Relaxed crystal structures

Ti3Ge2N4 (P63/mmc), relaxed in r2SCAN:
{"group": "P6_3/mmc", "cell": {"a": 2.98, "c": 26.368}, "sites": [["Ti", "2a", 0, 0, 0], ["N", "4f", "1/3", "2/3", 0.047], ["Ti", "4f", "2/3", "1/3", 0.0911], ["N", "4e", 0, 0, 0.1407], ["Ge", "4f", "1/3", "2/3", 0.193]]}

Ti16N15 (P4/mmm), relaxed in r2SCAN:
{"group": "P4/mmm", "cell": {"a": 5.981, "c": 8.465}, "sites": [["Ti", "4j", 0.2569, 0.2569, 0], ["Ti", "2g", 0, 0, 0.2598], ["Ti", "4i", 0, 0.5, 0.2443], ["Ti", "2h", 0.5, 0.5, 0.2518], ["Ti", "4k", 0.2499, 0.2499, 0.5], ["N", "2f", 0, 0.5, 0], ["N", "1c", 0.5, 0.5, 0], ["N", "8r", 0.2492, 0.2492, 0.2501], ["N", "1b", 0, 0, 0.5], ["N", "2e", 0, 0.5, 0.5], ["N", "1d", 0.5, 0.5, 0.5]]}

Ti5N4 (I4/mmm), relaxed in r2SCAN:
{"group": "I4/mmm", "cell": {"a": 2.989, "c": 20.953}, "sites": [["Ti", "2a", 0, 0, 0], ["Ti", "4e", 0, 0, 0.197], ["Ti", "4e", 0, 0, 0.4001], ["N", "4e", 0, 0, 0.0985], ["N", "4e", 0, 0, 0.3005]]}

Ti3N2 (I4/mmm), relaxed in r2SCAN:
{"group": "I4/mmm", "cell": {"a": 2.986, "c": 12.546}, "sites": [["Ti", "2a", 0, 0, 0], ["Ti", "4e", 0, 0, 0.3285], ["N", "4e", 0, 0, 0.1643]]}
